Relaxed structures from a DFT study of interstitial H in amorphous In-Ga oxide (In:Ga = 2:1)

They can include metastable forms and reference structures, such as a clean host or a free molecule. Learned potentials proposed many of the starting structures, and made any amorphous part.

A periodic cell (Ga24In48O108), relaxed in r2SCAN:
180
Lattice="13.2524 0 0 0 13.2524 0 0 0 13.2524" pbc="T T T"
O 13.092 0.932 0.127
O 4.787 3.367 0.1
O 6.766 10.86 0.099
O 9.742 6.677 0.168
O 10.485 2.4 0.476
O 11.985 4.726 0.545
Ga 12.272 2.77 0.576
Ga 0.599 5.242 0.594
O 11.755 11.31 0.567
O 1.839 3.916 0.728
Ga 10.116 4.869 0.748
In 4.137 0.277 0.845
O 4.897 9.109 0.822
O 9.575 9.491 0.753
Ga 3.849 7.527 0.858
O 1.155 10.198 0.867
O 8.611 12.781 1.032
O 3.343 11.644 1.089
O 7.318 6.915 1.227
Ga 12.44 12.858 1.201
O 2.647 1.572 1.428
O 4.457 5.921 1.494
O 7.665 2.543 1.844
In 3.652 3.745 1.848
In 9.903 11.279 1.785
In 9.404 1.238 1.917
In 9.119 7.816 1.916
O 0.862 6.29 2.05
In 0.799 8.383 1.982
In 6.432 11.106 2.126
Ga 1.772 11.434 2.05
O 12.872 2.578 2.306
O 2.918 8.282 2.347
Ga 5.989 6.466 2.4
O 5.475 12.982 2.367
O 11.077 13.191 2.417
O 9.674 5.152 2.481
O 0.501 12.733 2.547
O 11.247 7.771 2.654
In 1.319 1.565 3.086
O 8.212 10.588 3.084
O 4.82 2.669 3.172
In 6.499 1.373 3.321
Ga 4.178 9.01 3.506
In 8.265 4.06 3.558
O 6.434 5.119 3.566
O 5.704 7.88 3.567
O 2.504 10.92 3.602
O 8.393 0.27 3.734
O 10.123 2.486 3.662
O 2.173 3.457 3.712
O 0.18 9.394 3.73
O 5.172 10.565 3.685
Ga 11.883 2.962 3.834
O 10.876 10.77 3.753
In 1.138 5.229 3.882
O 8.8 7.529 3.902
Ga 11.629 9.08 3.915
In 10.682 6.203 4.116
O 12.29 4.703 4.243
In 4.024 12.297 4.155
In 12.076 12.598 4.256
O 2.616 0.639 4.399
O 3.597 5.835 4.574
O 12.764 1.495 4.731
O 7.583 2.548 4.794
In 8.947 11.593 4.756
O 5.4 0.444 4.895
Ga 9.147 1.523 4.99
In 3.852 2.194 5.021
Ga 5.231 5.122 4.989
O 0.835 6.89 5.037
In 7.247 8.14 5.043
O 9.329 4.989 5.219
O 3.488 8.911 5.261
In 1.512 10.254 5.288
O 11.239 7.964 5.428
O 10.357 13.049 5.433
O 13.222 11.672 5.748
O 4.91 3.659 5.993
In 2.696 7.079 5.967
O 6.509 6.211 6.132
O 3.154 11.567 6.143
O 6.49 9.584 6.252
O 9.224 10.243 6.476
Ga 8.438 5.791 6.552
O 8.032 12.491 6.55
In 12.994 7.574 6.736
In 4.526 10.055 6.742
In 6.124 0.297 6.778
In 12.763 1.45 6.822
O 9.717 1.88 6.762
O 8.631 7.593 6.784
Ga 10.135 8.704 6.944
O 1.391 8.912 6.967
O 4.122 1.243 7.117
Ga 9.749 0.072 7.311
Ga 7.54 10.764 7.336
O 12.164 3.346 7.443
O 1.307 5.928 7.553
O 3.893 6.656 7.598
O 11.904 9.23 7.603
O 5.705 11.69 7.611
In 2.723 12.999 7.601
O 1.354 1.345 7.679
In 12.508 11.386 7.702
O 11.621 0.057 7.836
Ga 5.67 6.424 7.831
O 6.813 1.827 7.882
O 11.835 6.178 7.86
In 5.019 3.005 8.028
Ga 13.104 4.855 7.993
O 9.068 5.046 8.13
In 10.195 3.239 8.254
O 3.116 3.88 8.42
O 6.09 4.774 8.463
O 1.192 11.57 8.586
O 3.915 9.78 8.714
Ga 2.768 5.703 8.806
O 9.046 0.001 9.018
O 9.976 8.248 9.003
In 1.815 9.551 9.016
O 7.376 10.255 9.097
O 6.052 7.606 9.152
O 11.1 11.005 9.196
In 1.774 2.623 9.344
In 10.429 6.167 9.483
O 0.551 4.332 9.616
Ga 11.461 9.264 9.625
O 3.56 12.748 9.58
O 8.737 2.891 9.747
In 7.914 8.349 9.684
In 5.354 11.12 9.654
In 7.439 1.191 9.757
In 7.567 4.601 9.81
O 2.332 7.64 9.76
O 5.526 2.463 10.173
O 13.22 9.053 10.218
O 10.998 4.117 10.253
O 3.817 5.725 10.381
In 10.451 12.501 10.374
O 0.906 1.12 10.5
O 8.511 6.378 10.508
In 4.384 7.767 10.571
In 1.686 12.424 10.628
O 6.268 12.8 10.581
O 11.923 6.484 10.929
In 4.502 0.843 11.007
O 10.976 1.162 10.957
O 2.992 2.708 11.105
Ga 12.693 4.629 11.097
O 4.855 9.867 11.348
O 12.769 12.242 11.293
In 4.53 4.11 11.381
In 1.06 7.527 11.412
O 1.838 10.483 11.383
Ga 12.665 0.926 11.52
O 10.897 9.363 11.528
In 9.795 2.747 11.648
O 6.588 4.54 11.681
O 9.111 11.683 11.71
O 7.889 8.841 11.765
O 8.057 1.505 11.911
O 13.006 2.984 12.078
O 0.796 5.601 12.074
O 2.898 0.203 12.244
O 5.755 7.38 12.151
Ga 9.25 9.97 12.254
In 13.006 10.383 12.338
In 7.588 6.293 12.48
In 7.425 12.737 12.521
In 11.304 7.58 12.58
O 2.846 7.96 12.603
Ga 6.154 9.203 12.625
In 1.861 2.129 12.75
O 8.83 4.281 12.825
O 5.72 0.812 12.898
In 3.229 10.115 12.911
In 6.821 2.799 13.138
O 13.139 8.263 13.124

A periodic cell (Ga24HIn48O108, charge +1), relaxed in r2SCAN:
181
Lattice="13.2524 0 0 0 13.2524 0 0 0 13.2524" pbc="T T T"
O 9.826 6.761 0.037
O 13.133 0.936 0.174
O 6.661 10.937 0.159
O 10.472 2.221 0.554
Ga 12.235 2.695 0.646
O 11.961 4.631 0.563
Ga 0.514 5.27 0.606
Ga 10.147 5.011 0.712
O 11.76 11.37 0.71
In 4.073 0.271 0.818
Ga 3.824 7.529 0.823
O 4.848 9.093 0.811
O 9.456 9.588 0.837
O 1.776 3.957 0.886
O 1.126 10.145 0.901
O 3.273 11.654 1.015
O 7.383 6.871 1.238
O 8.407 12.776 1.284
Ga 12.435 12.928 1.302
O 4.533 5.941 1.4
O 2.704 1.673 1.498
In 3.713 3.923 1.627
In 9.192 7.814 1.873
In 0.751 8.319 1.939
In 9.916 11.316 1.882
O 7.57 2.54 1.952
In 9.342 1.249 2.108
O 0.77 6.243 2.109
Ga 1.765 11.402 2.06
In 6.627 11.444 2.192
O 2.888 8.245 2.316
O 12.876 2.543 2.383
O 9.653 5.321 2.437
Ga 6.007 6.533 2.398
O 5.405 13.204 2.389
O 11.065 13.23 2.533
O 11.318 7.797 2.61
O 0.546 12.735 2.601
In 1.367 1.531 3.134
O 4.686 3.035 3.202
O 8.247 10.668 3.226
Ga 4.165 9.207 3.327
In 6.261 1.597 3.454
O 5.631 7.95 3.501
In 8.283 4.248 3.587
O 6.403 5.213 3.628
O 5.259 10.672 3.583
O 2.631 10.895 3.554
O 10.037 2.673 3.741
O 0.259 9.39 3.715
O 10.941 10.759 3.76
Ga 11.867 2.939 3.902
In 1.088 5.125 3.908
O 8.857 7.632 3.91
Ga 11.711 9.098 3.86
O 8.693 0.323 4.089
In 10.752 6.244 4.053
O 3.375 5.488 4.176
In 4.103 12.356 4.21
O 12.247 4.708 4.271
Ga 4.898 4.431 4.425
In 12.074 12.544 4.352
O 2.696 0.646 4.458
O 1.588 3.19 4.48
O 12.525 1.386 4.805
O 7.459 2.763 4.814
O 5.691 0.239 4.918
In 7.21 8.287 4.888
In 9.029 11.564 4.911
O 0.977 6.857 5.049
Ga 9.002 1.81 5.132
O 3.509 8.909 5.145
In 1.585 10.262 5.245
O 9.42 5.132 5.263
O 11.387 7.942 5.369
In 2.972 6.962 5.584
In 2.999 2.238 5.79
O 0.158 11.743 5.754
O 4.65 3.511 5.955
O 10.711 12.239 6.044
O 3.205 11.542 6.145
O 8.935 9.805 6.225
O 6.926 6.57 6.276
O 6.359 9.46 6.305
Ga 8.585 5.859 6.7
In 13.191 7.612 6.712
Ga 10.244 8.656 6.741
O 8.098 12.316 6.718
In 6.169 0.186 6.85
In 12.812 1.452 6.848
O 9.801 1.724 6.771
In 4.437 9.955 6.793
H 11.267 5.614 6.975
O 1.387 9.066 6.99
O 4.173 1.112 7.281
Ga 7.463 10.604 7.341
O 1.56 1.48 7.389
O 12.157 3.34 7.424
O 3.977 6.608 7.356
Ga 9.833 13.189 7.431
O 1.266 5.958 7.604
O 11.831 6.031 7.649
O 9.306 7.338 7.599
In 12.446 11.504 7.596
Ga 5.783 6.493 7.733
O 11.823 9.094 7.654
O 5.681 11.594 7.662
In 2.739 12.852 7.7
O 6.903 1.773 7.862
In 5.132 2.994 7.965
Ga 13.217 4.736 7.98
O 11.745 0.242 8.092
O 9.188 4.792 8.134
O 3.13 3.865 8.292
O 6.182 4.781 8.299
In 10.285 2.98 8.452
O 1.153 11.612 8.605
Ga 2.858 5.759 8.674
O 3.88 9.765 8.777
O 9.151 0.018 9.129
O 6.065 7.61 9.148
In 1.785 9.558 9.054
O 7.44 10.179 9.118
O 11.089 11.041 9.117
In 1.871 2.601 9.334
In 10.355 6.112 9.439
O 0.555 4.214 9.612
Ga 11.516 9.334 9.614
O 2.374 7.589 9.715
In 5.391 11.067 9.695
O 3.547 12.679 9.674
In 7.466 1.115 9.778
In 7.559 4.502 9.75
In 7.98 8.287 9.751
O 8.725 2.8 9.852
O 10.151 8.152 9.972
O 5.504 2.439 10.096
O 13.246 8.97 10.147
O 3.946 5.701 10.215
O 0.836 1.083 10.273
O 10.997 4.028 10.316
O 8.433 6.26 10.486
In 10.574 12.483 10.481
In 4.423 7.759 10.564
O 6.275 12.784 10.585
O 12.052 6.354 10.739
In 1.629 12.421 10.669
In 4.486 0.829 11.005
O 11.01 1.195 11.005
O 2.971 2.748 11.127
Ga 12.717 4.555 11.086
In 4.579 4.092 11.269
In 1.065 7.458 11.37
O 4.876 9.855 11.372
O 1.78 10.479 11.412
O 12.752 12.285 11.366
Ga 12.725 0.997 11.518
O 6.623 4.463 11.664
O 11.074 9.717 11.704
In 9.78 2.693 11.767
O 7.92 8.922 11.817
O 9.155 11.788 11.836
O 8.036 1.474 12.003
O 13.069 2.943 12.126
O 0.828 5.525 12.09
O 2.802 0.299 12.247
O 5.806 7.395 12.151
In 11.247 7.663 12.151
Ga 9.294 10.046 12.315
In 7.575 6.243 12.472
O 2.859 7.918 12.536
In 12.986 10.41 12.479
In 7.401 12.741 12.569
Ga 6.182 9.232 12.678
In 1.867 2.208 12.827
O 5.658 0.803 12.869
O 8.845 4.263 12.92
In 3.23 10.091 12.876
O 13.091 8.169 13.042
In 6.822 2.771 13.18
O 4.785 3.344 13.244

A periodic cell (Ga24HIn48O108, charge +1), relaxed in HSE06:
181
Lattice="13.2524 0 0 0 13.2524 0 0 0 13.2524" pbc="T T T"
O 9.843 6.752 0.06
O 13.118 0.933 0.186
O 6.64 10.968 0.17
O 10.459 2.242 0.565
Ga 12.227 2.689 0.646
O 11.956 4.625 0.589
Ga 0.507 5.267 0.602
Ga 10.136 4.988 0.72
O 11.745 11.376 0.719
In 4.069 0.269 0.799
O 1.819 3.994 0.804
Ga 3.86 7.538 0.844
O 4.859 9.106 0.795
O 9.45 9.588 0.866
O 1.119 10.143 0.934
O 3.26 11.66 0.991
O 7.396 6.833 1.238
O 8.429 12.783 1.268
Ga 12.437 12.923 1.318
O 4.548 5.948 1.421
O 2.709 1.69 1.459
In 3.732 3.929 1.571
O 7.559 2.52 1.937
In 9.183 7.804 1.877
In 9.912 11.32 1.898
In 0.816 8.314 1.961
In 9.343 1.243 2.113
O 0.789 6.237 2.11
Ga 1.775 11.412 2.06
In 6.628 11.473 2.193
O 2.927 8.253 2.329
O 12.892 2.544 2.378
O 9.639 5.295 2.442
Ga 6.03 6.522 2.413
O 5.395 13.219 2.373
O 11.074 13.228 2.545
O 11.281 7.781 2.622
O 0.565 12.75 2.588
In 1.389 1.546 3.1
O 4.674 3.07 3.17
O 8.246 10.721 3.227
In 6.226 1.621 3.431
Ga 4.19 9.204 3.353
O 5.66 7.958 3.493
In 8.268 4.235 3.578
O 5.246 10.695 3.562
O 2.623 10.908 3.563
O 10.045 2.668 3.73
O 6.395 5.207 3.654
O 0.272 9.34 3.727
Ga 11.718 9.088 3.846
O 10.956 10.754 3.758
Ga 11.872 2.939 3.89
In 1.087 5.13 3.926
O 8.827 7.626 3.908
In 10.738 6.234 4.048
O 8.739 0.314 4.095
O 3.36 5.515 4.225
In 4.096 12.366 4.202
O 12.244 4.711 4.251
O 2.711 0.668 4.419
Ga 4.861 4.438 4.423
In 12.048 12.559 4.372
O 1.593 3.191 4.463
O 12.502 1.395 4.824
O 7.464 2.738 4.781
O 5.687 0.249 4.888
In 7.202 8.262 4.912
In 9.029 11.567 4.922
Ga 9.017 1.809 5.119
O 0.977 6.817 5.109
O 9.403 5.107 5.233
O 3.524 8.908 5.156
In 1.577 10.277 5.242
O 11.393 7.942 5.356
In 2.959 6.981 5.627
O 0.131 11.722 5.746
In 2.981 2.221 5.787
O 4.629 3.487 5.941
O 10.7 12.244 6.049
O 3.193 11.565 6.132
O 8.937 9.818 6.243
O 6.933 6.571 6.31
O 6.359 9.482 6.281
Ga 8.594 5.839 6.67
In 13.18 7.636 6.717
Ga 10.26 8.674 6.724
O 8.091 12.325 6.709
In 6.161 0.189 6.813
O 9.781 1.749 6.781
In 4.446 9.997 6.767
In 12.811 1.491 6.851
H 11.298 5.669 6.984
O 1.398 9.058 6.97
O 4.157 1.1 7.257
Ga 7.455 10.619 7.333
O 1.551 1.478 7.396
O 12.162 3.369 7.434
O 3.986 6.577 7.367
Ga 9.836 13.214 7.423
O 9.38 7.289 7.505
O 11.831 9.13 7.632
In 12.46 11.529 7.604
O 5.677 11.618 7.641
O 1.282 5.974 7.672
O 11.864 6.061 7.663
In 2.746 12.845 7.713
Ga 5.785 6.475 7.758
O 6.871 1.752 7.855
In 5.122 2.976 7.953
Ga 13.223 4.759 8.012
O 11.751 0.26 8.062
O 9.184 4.809 8.144
O 3.13 3.834 8.315
O 6.165 4.762 8.331
In 10.287 3.016 8.454
O 1.163 11.605 8.607
Ga 2.884 5.72 8.678
O 3.861 9.839 8.725
In 1.795 9.547 9.028
O 9.151 0.003 9.12
O 7.379 10.187 9.104
O 6.05 7.605 9.163
O 11.181 11.059 9.169
In 1.851 2.592 9.354
In 10.286 6.227 9.378
O 0.535 4.195 9.632
Ga 11.531 9.325 9.616
In 7.579 4.505 9.748
In 5.377 11.074 9.674
O 3.535 12.685 9.681
In 7.461 1.103 9.754
O 8.71 2.788 9.828
O 2.442 7.645 9.762
In 7.92 8.337 9.812
O 10.061 8.263 9.842
O 5.485 2.409 10.082
O 0.008 8.883 10.09
O 3.917 5.682 10.246
O 0.837 1.07 10.302
O 10.991 3.923 10.339
O 8.409 6.289 10.479
In 10.546 12.472 10.483
In 4.444 7.726 10.598
O 6.278 12.779 10.573
O 11.883 6.314 10.726
In 1.628 12.4 10.681
In 4.493 0.81 11.005
O 11 1.129 11.079
O 2.968 2.747 11.124
Ga 12.659 4.541 11.078
In 4.597 4.056 11.236
In 1.13 7.506 11.39
O 4.877 9.851 11.357
O 1.765 10.458 11.437
O 12.791 12.258 11.405
Ga 12.724 0.961 11.543
O 6.631 4.452 11.636
O 11.102 9.62 11.73
In 9.779 2.673 11.753
O 7.917 8.953 11.845
O 9.164 11.744 11.835
O 8.034 1.46 11.985
O 13.073 2.943 12.145
O 0.698 5.602 12.078
O 2.809 0.304 12.238
O 5.835 7.404 12.155
In 11.327 7.598 12.234
Ga 9.338 10.013 12.338
In 7.571 6.211 12.474
In 12.983 10.412 12.525
O 2.88 7.915 12.575
In 7.416 12.729 12.557
Ga 6.184 9.259 12.677
In 1.858 2.208 12.801
O 5.658 0.789 12.858
O 8.843 4.258 12.904
In 3.243 10.089 12.868
O 13.141 8.181 13.057
In 6.833 2.746 13.165
O 4.827 3.359 13.219

A periodic cell (Ga24HIn48O108, charge +1), relaxed in r2SCAN:
181
Lattice="13.2524 0 0 0 13.2524 0 0 0 13.2524" pbc="T T T"
O 13.143 0.903 0.124
O 9.773 6.671 0.097
O 6.706 10.861 0.179
O 10.493 2.191 0.517
Ga 12.256 2.673 0.617
O 11.971 4.618 0.557
Ga 0.537 5.249 0.638
O 11.753 11.325 0.625
Ga 10.136 4.904 0.739
In 4.088 0.233 0.802
O 1.777 3.912 0.825
O 4.834 9.032 0.817
O 9.569 9.505 0.832
Ga 3.734 7.517 0.889
O 1.131 10.141 0.941
O 3.303 11.623 1.055
O 7.35 6.845 1.204
O 8.423 12.74 1.249
Ga 12.462 12.869 1.247
O 4.438 5.905 1.409
O 2.741 1.663 1.481
In 3.712 3.846 1.581
O 7.573 2.519 1.921
In 9.172 7.754 1.897
In 9.932 11.274 1.899
In 9.366 1.194 2.091
O 0.843 6.24 2.115
In 0.747 8.333 2.051
Ga 1.784 11.382 2.094
In 6.641 11.402 2.223
O 12.892 2.513 2.346
Ga 5.954 6.482 2.315
O 9.657 5.269 2.443
O 2.882 8.268 2.395
O 5.424 13.18 2.369
O 11.102 13.167 2.476
O 11.334 7.772 2.65
O 0.56 12.731 2.569
In 1.378 1.533 3.125
O 4.669 3.12 3.24
O 8.296 10.69 3.244
In 6.201 1.624 3.417
Ga 4.202 9.136 3.429
In 8.253 4.172 3.513
O 5.637 7.875 3.469
O 6.404 5.239 3.619
O 5.26 10.646 3.62
O 2.618 10.897 3.61
O 10.057 2.628 3.673
O 0.226 9.427 3.786
O 10.934 10.747 3.799
Ga 11.875 2.94 3.859
O 8.856 7.533 3.889
Ga 11.676 9.069 3.939
O 8.796 0.276 4.047
In 1.12 5.167 3.978
In 10.72 6.215 4.141
O 12.258 4.699 4.223
In 4.097 12.345 4.192
In 12.116 12.522 4.325
O 3.341 5.591 4.407
O 2.707 0.652 4.452
O 1.626 3.2 4.452
Ga 4.865 4.528 4.499
O 12.548 1.389 4.774
O 7.459 2.69 4.772
O 5.684 0.235 4.867
In 7.139 7.658 4.935
O 0.85 6.913 5.048
In 9.024 11.543 4.986
Ga 9.025 1.774 5.082
O 9.371 4.956 5.195
O 3.587 8.895 5.242
In 1.621 10.248 5.309
O 11.239 7.98 5.429
In 3.021 2.249 5.783
O 0.231 11.791 5.769
In 2.776 7.04 5.857
O 4.7 3.473 5.97
O 10.78 12.285 6.033
O 6.435 9.091 6.246
O 3.321 11.546 6.173
O 6.713 6.019 6.254
Ga 8.561 5.702 6.616
H 7.266 9.435 6.637
O 8.193 12.688 6.614
O 9.86 1.858 6.729
In 13.007 7.642 6.7
In 6.157 0.244 6.788
In 12.835 1.49 6.815
O 8.759 7.499 6.819
In 4.661 10.022 6.757
O 8.937 10.191 6.775
Ga 10.101 8.724 7.011
O 1.432 8.912 6.958
O 4.187 1.083 7.277
Ga 9.928 0.095 7.367
O 1.571 1.478 7.388
O 12.26 3.384 7.449
O 1.417 5.882 7.506
O 3.989 6.589 7.482
O 11.873 9.296 7.55
In 12.397 11.505 7.553
O 6 11.585 7.668
In 2.717 12.852 7.684
Ga 5.771 6.38 7.804
O 6.917 1.787 7.871
O 11.928 6.226 7.868
In 5.152 2.968 7.994
Ga 13.189 4.899 7.984
Ga 7.995 11.343 8.014
O 11.728 0.315 8.1
O 9.209 4.927 8.171
O 3.18 3.783 8.335
In 10.383 3.146 8.372
O 6.079 4.747 8.605
O 1.152 11.588 8.577
Ga 2.873 5.645 8.694
O 3.921 9.84 8.685
In 1.807 9.546 8.979
O 8.984 12.894 9
O 6.073 7.616 9.124
O 10.012 8.269 9.074
O 11.118 11.052 9.16
In 1.814 2.625 9.343
O 7.45 10.293 9.417
In 10.494 6.181 9.455
O 0.596 4.329 9.617
Ga 11.508 9.317 9.593
In 5.351 11.073 9.709
O 3.559 12.655 9.659
In 7.456 1.128 9.778
O 8.827 2.749 9.753
In 7.703 4.522 9.782
O 2.39 7.676 9.755
In 7.929 8.318 9.753
O 5.543 2.38 10.134
O 13.241 8.999 10.144
O 0.839 1.058 10.265
O 11.034 4.08 10.313
O 3.804 5.686 10.318
O 8.565 6.341 10.491
In 10.542 12.432 10.502
In 4.403 7.73 10.562
In 1.63 12.389 10.646
O 6.281 12.776 10.582
O 10.99 1.144 10.931
O 11.979 6.46 10.904
In 4.478 0.811 11.008
O 2.992 2.711 11.113
Ga 12.733 4.595 11.101
In 4.631 4.072 11.219
O 12.74 12.248 11.343
In 1.064 7.488 11.369
O 4.845 9.832 11.382
O 1.775 10.477 11.442
Ga 12.708 0.963 11.481
O 10.935 9.438 11.545
O 6.683 4.48 11.632
In 9.821 2.668 11.724
O 8.065 1.437 11.934
O 7.923 8.796 11.866
O 9.163 11.712 11.861
O 13.049 2.924 12.081
O 0.791 5.568 12.118
O 5.79 7.359 12.107
O 2.804 0.251 12.243
Ga 9.263 9.964 12.327
In 7.601 6.283 12.442
In 13.009 10.375 12.436
In 11.319 7.6 12.499
O 2.807 7.913 12.593
In 7.397 12.696 12.567
Ga 6.144 9.181 12.688
In 1.862 2.161 12.793
O 5.682 0.778 12.867
O 8.865 4.193 12.884
In 3.212 10.064 12.912
In 6.872 2.76 13.137
O 13.147 8.231 13.107
O 4.85 3.352 13.21

A periodic cell (Ga24HIn48O108, charge +1), relaxed in HSE06:
181
Lattice="13.2524 0 0 0 13.2524 0 0 0 13.2524" pbc="T T T"
O 13.132 0.908 0.133
O 9.796 6.685 0.099
O 6.689 10.887 0.184
O 10.489 2.191 0.515
Ga 12.249 2.676 0.622
O 11.976 4.615 0.578
Ga 0.541 5.253 0.636
O 11.732 11.36 0.647
Ga 10.139 4.912 0.731
In 4.08 0.218 0.794
O 1.8 3.929 0.801
O 4.851 9.035 0.798
Ga 3.757 7.528 0.92
O 9.536 9.533 0.852
O 1.088 10.134 1.008
O 3.268 11.621 1.033
O 7.363 6.823 1.188
O 8.441 12.753 1.24
Ga 12.455 12.894 1.276
O 4.457 5.916 1.422
O 2.746 1.667 1.453
In 3.731 3.86 1.542
O 7.562 2.504 1.907
In 9.173 7.759 1.879
In 9.924 11.291 1.917
In 9.363 1.202 2.094
O 0.845 6.241 2.121
In 0.792 8.326 2.075
Ga 1.779 11.39 2.108
In 6.631 11.409 2.223
O 12.898 2.502 2.349
Ga 5.983 6.473 2.324
O 9.647 5.245 2.435
O 2.914 8.275 2.424
O 5.415 13.179 2.358
O 11.1 13.181 2.504
O 0.567 12.752 2.569
O 11.3 7.768 2.656
In 1.402 1.548 3.1
O 4.657 3.121 3.206
O 8.284 10.737 3.255
In 6.186 1.63 3.399
In 8.248 4.178 3.518
O 5.664 7.87 3.473
Ga 4.227 9.119 3.466
O 6.389 5.212 3.615
O 5.242 10.654 3.605
O 2.599 10.921 3.631
O 10.058 2.629 3.673
O 0.233 9.361 3.82
O 10.945 10.749 3.791
Ga 11.877 2.934 3.856
O 8.826 7.512 3.857
Ga 11.672 9.065 3.932
In 1.109 5.157 3.989
O 8.81 0.285 4.051
In 10.71 6.213 4.115
O 12.252 4.698 4.2
In 4.089 12.348 4.198
In 12.097 12.537 4.346
O 2.72 0.666 4.425
O 3.324 5.587 4.423
O 1.62 3.192 4.453
Ga 4.835 4.51 4.481
O 7.46 2.682 4.743
O 5.681 0.238 4.848
O 12.521 1.395 4.803
In 7.155 7.679 4.945
In 9.018 11.568 4.989
Ga 9.03 1.783 5.078
O 0.85 6.857 5.112
O 9.372 4.969 5.184
O 3.596 8.882 5.265
In 1.611 10.251 5.312
O 11.23 7.977 5.418
In 3.004 2.226 5.787
O 0.204 11.766 5.765
In 2.772 7.03 5.876
O 4.673 3.457 5.956
O 10.764 12.287 6.032
O 6.447 9.138 6.211
O 3.316 11.55 6.175
O 6.74 6.044 6.252
Ga 8.582 5.72 6.607
H 7.274 9.487 6.599
O 8.186 12.694 6.612
O 9.837 1.867 6.741
In 12.976 7.659 6.69
In 4.669 10.04 6.748
In 6.151 0.233 6.763
In 12.837 1.517 6.825
O 8.778 7.511 6.804
O 8.925 10.206 6.769
O 1.414 8.904 6.946
Ga 10.094 8.748 7.006
O 4.181 1.06 7.254
Ga 9.926 0.102 7.362
O 1.566 1.461 7.401
O 12.254 3.399 7.455
O 4.007 6.553 7.473
O 11.852 9.313 7.533
O 1.454 5.848 7.558
In 12.401 11.515 7.558
O 5.998 11.599 7.665
In 2.727 12.838 7.703
Ga 5.789 6.359 7.796
O 6.895 1.753 7.872
O 11.954 6.239 7.882
In 5.16 2.94 7.973
Ga 13.2 4.905 8.009
Ga 7.987 11.352 8.011
O 11.733 0.315 8.072
O 9.219 4.941 8.166
O 3.198 3.711 8.349
In 10.378 3.159 8.371
O 6.1 4.718 8.575
O 1.162 11.575 8.586
Ga 2.929 5.556 8.663
O 3.922 9.88 8.655
In 1.814 9.531 8.95
O 8.99 12.883 8.992
O 6.095 7.599 9.109
O 10.01 8.28 9.084
O 11.163 11.059 9.181
In 1.806 2.599 9.367
In 10.483 6.192 9.439
O 7.427 10.284 9.391
O 0.581 4.283 9.628
Ga 11.525 9.315 9.592
O 8.813 2.749 9.739
In 5.353 11.075 9.702
O 3.545 12.657 9.674
In 7.449 1.124 9.773
In 7.708 4.526 9.775
O 2.458 7.763 9.838
In 7.93 8.329 9.767
O 5.526 2.361 10.125
O 0.004 8.927 10.073
O 0.839 1.042 10.297
O 11.026 4.048 10.306
O 3.822 5.669 10.291
O 8.553 6.345 10.483
In 4.446 7.713 10.539
In 10.538 12.424 10.506
O 6.281 12.776 10.576
In 1.621 12.371 10.662
O 10.984 1.124 10.95
O 11.923 6.42 10.9
In 4.481 0.798 11.012
O 2.985 2.718 11.122
Ga 12.72 4.59 11.101
In 4.64 4.051 11.198
In 1.098 7.533 11.395
O 4.843 9.837 11.372
O 12.736 12.24 11.37
Ga 12.699 0.945 11.501
O 1.731 10.489 11.513
O 6.688 4.475 11.612
O 10.949 9.437 11.555
In 9.818 2.661 11.714
O 9.155 11.708 11.848
O 8.055 1.441 11.923
O 7.927 8.829 11.86
O 13.051 2.929 12.097
O 0.748 5.616 12.119
O 5.816 7.374 12.079
O 2.811 0.262 12.239
Ga 9.282 9.969 12.338
In 7.596 6.264 12.433
In 11.337 7.59 12.473
In 12.998 10.398 12.51
In 7.402 12.7 12.57
O 2.78 7.926 12.674
Ga 6.15 9.201 12.672
In 1.857 2.162 12.786
O 5.674 0.769 12.865
O 8.881 4.197 12.865
In 3.222 10.052 12.908
In 6.875 2.748 13.13
O 13.137 8.259 13.088
O 4.879 3.375 13.192
